Relaxed point defects in BaSi2O5 (C2/c)

Each is one defect in a periodic cell, named by the atoms that it adds and removes. Nearby atoms may have rearranged, and its site needn't be the most stable one. Unless it was free, the lattice is the bulk crystal's, which may come from another functional.

One interstitial Cl atom (Ba12ClO60Si24, charge -1), loosely relaxed in r2SCAN:
97
Lattice="0 -9.3144 0 -11.6156 -2.3286 -0.0031 1.7926 0 -13.5368" pbc="T T T"
Ba 1.751 -4.865 -13.49
Ba -9.819 -2.479 -13.53
O -8.131 -9.239 -13.036
O -8.2 -4.634 -12.85
Ba -1.915 -7.238 -12.628
Ba -2.102 -2.554 -12.649
O -3.738 -4.691 -12.307
O -3.645 -9.222 -12.229
O -0.665 -9.62 -12.017
O -6.089 -9.897 -11.75
O -0.435 -4.558 -11.707
Si -7.72 -9.763 -11.599
Cl 1.05 -7.305 -11.562
O -6.099 -5.592 -11.587
Si -7.685 -5.201 -11.471
O -8.141 -1.985 -11.234
Si -4.619 -9.754 -11.108
O -8.521 -6.552 -11.099
Si -4.576 -5.238 -11.085
O -4.164 -1.929 -10.593
Si -0.166 -0.614 -10.55
O -3.957 -6.632 -10.498
O -10.209 -3.374 -10.47
O -7.986 -8.894 -10.222
Si -0.257 -5.14 -10.249
O -7.807 -4.26 -10.131
O -1.049 -1.924 -10.089
O -1.154 -6.503 -10.027
Si -8.716 -2.884 -9.997
Si -8.745 -7.502 -9.785
O -4.712 -4.294 -9.752
O -4.856 -8.915 -9.709
O 1.254 -5.278 -9.597
O -0.387 -8.902 -9.289
Si -4.197 -7.53 -9.152
Si -4.383 -2.784 -9.216
O -0.913 -4.261 -9.02
Si -1.155 -7.552 -8.79
Si -1.313 -2.732 -8.707
O -2.726 -7.963 -8.578
O -2.933 -2.767 -8.459
O -8.595 -2.306 -8.534
O -8.157 -7.051 -8.385
O -5.453 -2.348 -8.138
O -5.032 -6.903 -7.968
Ba -6.887 -9.507 -7.685
Ba -6.736 -4.872 -7.636
O -0.569 -7.041 -7.413
O -0.613 -2.223 -7.386
Ba -10.709 -7.045 -6.822
Ba -10.694 -2.389 -6.805
O -9.183 -9.515 -6.088
O -9.157 -4.873 -6.117
Ba -3.008 -6.741 -5.965
Ba -3.026 -2.042 -5.855
O -4.55 -9.181 -5.496
O -4.552 -4.509 -5.507
O -1.28 -9.454 -5.155
O -1.296 -4.72 -5.197
O -7.036 -3.89 -4.955
O -7.042 -8.58 -4.936
Si -8.607 -4.3 -4.753
Si -8.618 -8.961 -4.722
Si -5.514 -8.671 -4.353
Si -5.514 -4.002 -4.359
O -9.42 -2.941 -4.357
O -9.419 -7.6 -4.315
O -5.106 -7.156 -3.886
O -5.099 -2.497 -3.866
Si -1.056 -8.893 -3.702
Si -1.049 -4.205 -3.728
O -2.08 -7.621 -3.472
O -8.668 -9.939 -3.407
O 0.441 -8.312 -3.394
O -8.652 -5.265 -3.431
O 0.448 -3.621 -3.429
O -2.071 -2.956 -3.392
Si -9.668 -11.216 -3.11
Si -9.668 -6.521 -3.105
O -5.605 -4.825 -2.95
O -5.586 -9.488 -2.933
Si -5.201 -6.336 -2.469
O -1.297 -5.296 -2.537
O -1.324 -0.63 -2.474
Si -5.199 -1.689 -2.441
Si -2.113 -6.656 -2.148
Si -2.107 -2.001 -2.058
O -3.674 -6.244 -1.884
O -3.68 -1.612 -1.832
O -9.419 -2.49 -1.673
O -9.43 -7.035 -1.638
O -6.186 -6.837 -1.345
O -6.182 -2.198 -1.315
Ba -7.65 -9.042 -0.862
O -1.523 -7.27 -0.834
Ba -7.683 -4.455 -0.831
O -1.52 -2.597 -0.723

One interstitial Cl atom (Ba12ClO60Si24, charge +1), loosely relaxed in r2SCAN:
97
Lattice="0 -9.3144 0 -11.6156 -2.3286 -0.0031 1.7926 0 -13.5368" pbc="T T T"
Ba 1.782 -9.252 -13.53
Ba -9.822 -7.061 -13.53
O -8.246 -9.211 -12.845
O -8.39 -4.602 -12.825
Ba -2.091 -7.181 -12.636
Ba -1.611 -2.303 -12.423
O -3.624 -9.345 -12.301
O -3.512 -4.646 -12.11
O -0.31 -4.566 -11.884
O -6.069 -10.157 -11.751
O -0.339 -9.237 -11.768
O -6.084 -5.332 -11.818
Si -7.647 -9.792 -11.497
Si -7.695 -5.108 -11.496
O -8.435 -11.167 -11.104
Si -4.563 -9.894 -11.148
O -8.346 -6.534 -11.075
Si -4.647 -5.172 -11.066
O -4.117 -6.625 -10.586
O -4.002 -1.998 -10.561
Si -0.066 -5.097 -10.417
Si -0.056 -0.374 -10.275
O -7.722 -8.861 -10.156
O -7.753 -4.175 -10.164
O -10.205 -8.059 -10.142
O -1.136 -6.307 -10.105
O -10.21 -3.35 -9.995
O -1.103 -1.587 -9.903
O -4.789 -8.981 -9.806
Si -8.673 -7.559 -9.837
Si -8.661 -2.849 -9.822
O -4.851 -4.282 -9.727
Si -4.253 -7.556 -9.23
O -0.246 -3.977 -9.239
Si -4.201 -2.868 -9.191
O -0.241 -8.557 -9.131
Si -1.19 -7.275 -8.781
O -2.727 -7.816 -8.696
O -2.695 -3.235 -8.657
Si -1.148 -2.72 -8.722
O -8.413 -7.038 -8.372
O -8.316 -2.323 -8.381
O -5.148 -7.011 -8.05
O -5.053 -2.283 -7.998
Ba -6.738 -9.526 -7.596
Ba -6.77 -4.869 -7.613
O -0.73 -6.673 -7.405
O -0.647 -2.238 -7.309
Ba 0.886 -4.645 -6.763
Ba -10.703 -2.358 -6.757
O -9.189 -4.761 -6.213
O -9.1 -9.635 -6.11
Ba -3.088 -6.74 -5.924
Ba -3.058 -2.082 -5.915
O -4.662 -9.216 -5.466
O -4.713 -4.606 -5.526
O -1.395 -9.268 -5.16
O -1.475 -4.675 -5.145
O -7.124 -3.79 -4.896
O -7.109 -8.48 -4.828
Si -8.674 -4.285 -4.803
Si -8.641 -9.033 -4.733
O -9.601 -7.759 -4.376
Si -5.573 -8.675 -4.296
Si -5.601 -4.048 -4.348
O -9.557 -3.019 -4.277
O -5.085 -7.216 -3.76
O -5.042 -2.583 -3.844
Si -1.146 -8.754 -3.692
Si -1.161 -4.144 -3.701
O -8.712 -5.418 -3.622
O 0.382 -3.628 -3.507
O -8.681 -10.003 -3.408
O 0.387 -8.257 -3.384
O -2.104 -7.456 -3.368
O -2.092 -2.831 -3.364
Si -9.774 -6.618 -3.24
Si -9.751 -11.215 -3.099
O -5.663 -9.565 -2.908
O -5.743 -4.877 -2.946
Si -5.189 -1.738 -2.471
O -1.479 -0.471 -2.461
Si -5.266 -6.338 -2.387
O -1.395 -5.146 -2.423
Si -2.176 -6.524 -2.027
Si -2.14 -1.891 -2.034
O -3.755 -6.171 -1.763
O -9.495 -7.065 -1.745
O -3.75 -1.66 -1.715
O -9.524 -2.436 -1.632
O -6.338 -2.247 -1.432
O -6.244 -6.864 -1.256
Ba -8.22 -4.692 -1.097
Ba -7.724 -9.072 -0.875
O -1.574 -7.099 -0.678
O -1.451 -2.4 -0.703
Cl -5.826 -3.432 -0.002

One interstitial Cl atom (Ba12ClO60Si24, atomic moments summing to 0.9 μB), loosely relaxed in r2SCAN:
97
Lattice="0 -9.3144 0 -11.6156 -2.3286 -0.0031 1.7926 0 -13.5368" pbc="T T T"
O -8.364 -9.307 -12.846
O -8.242 -4.708 -12.841
Ba -2.012 -7.224 -12.698
Ba -2.143 -2.511 -12.657
O -3.682 -9.248 -12.298
O -3.705 -4.664 -12.334
O -0.619 -9.516 -11.976
O -6.152 -9.77 -11.802
Cl 1.238 -7.26 -11.664
O -6.063 -5.573 -11.661
O -0.39 -4.543 -11.75
Si -7.657 -5.261 -11.48
Si -7.735 -9.816 -11.437
Si -4.653 -9.731 -11.152
O -8.418 -6.659 -11.105
Si -4.553 -5.215 -11.119
O -8.072 -2.049 -11.133
O -4.273 -1.924 -10.647
O -3.925 -6.613 -10.547
O -10.186 -3.409 -10.486
Si -0.138 -0.626 -10.53
Si -0.242 -5.104 -10.282
O -8.012 -8.952 -10.083
O -0.99 -6.569 -10.146
O -7.799 -4.357 -10.123
O -1.057 -1.917 -10.113
Si -8.695 -2.988 -9.941
O -4.847 -8.892 -9.755
O -4.717 -4.29 -9.78
Si -8.723 -7.499 -9.735
O 1.265 -5.234 -9.625
O -0.296 -8.903 -9.273
Si -4.16 -7.515 -9.199
Si -4.428 -2.773 -9.25
O -0.989 -4.283 -9.081
Si -1.096 -7.547 -8.836
O -2.671 -7.954 -8.677
Si -1.351 -2.742 -8.74
O -2.968 -2.724 -8.515
O -8.591 -2.439 -8.471
O -8.156 -7.036 -8.338
O -5.488 -2.35 -8.161
O -4.971 -6.895 -7.995
Ba -6.845 -9.507 -7.604
Ba -6.731 -4.868 -7.599
O -0.557 -6.996 -7.46
O -0.634 -2.26 -7.419
Ba 0.903 -4.699 -6.818
Ba -10.683 -2.415 -6.765
O -9.176 -9.524 -6.08
O -9.181 -4.878 -6.068
Ba -2.993 -6.745 -5.965
Ba -3.039 -2.046 -5.869
O -4.592 -9.187 -5.514
O -4.564 -4.514 -5.503
O -1.296 -9.435 -5.167
O -1.278 -4.722 -5.167
O -7.063 -8.532 -4.91
O -7.046 -3.897 -4.929
Si -8.633 -8.95 -4.714
Si -8.613 -4.312 -4.71
Si -5.528 -8.657 -4.355
O -9.462 -7.604 -4.31
Si -5.519 -4.006 -4.35
O -9.42 -2.956 -4.297
O -5.087 -7.156 -3.88
O -5.101 -2.499 -3.865
Si -1.063 -8.873 -3.714
Si -1.048 -4.206 -3.696
O -2.075 -7.596 -3.469
O -8.673 -9.927 -3.396
O 0.437 -8.306 -3.396
O -8.65 -5.286 -3.389
O 0.44 -3.611 -3.36
O -2.084 -2.961 -3.384
Si -9.675 -11.2 -3.085
Si -9.677 -6.539 -3.083
O -5.609 -9.483 -2.938
O -5.612 -4.828 -2.937
Si -5.188 -6.335 -2.465
O -1.291 -5.29 -2.493
Si -5.215 -1.683 -2.45
O -1.339 -0.619 -2.495
Si -2.108 -6.655 -2.129
Si -2.132 -1.978 -2.077
O -3.667 -6.225 -1.875
O -3.699 -1.592 -1.837
O -9.431 -7.091 -1.625
O -9.43 -2.425 -1.624
O -6.161 -6.853 -1.332
O -6.194 -2.183 -1.316
Ba -7.619 -9.034 -0.915
O -1.543 -7.3 -0.815
Ba -7.653 -4.429 -0.84
O -1.546 -2.537 -0.72
Ba -0.072 -4.666 -0.013
Ba -0.013 -0.261 -0.034
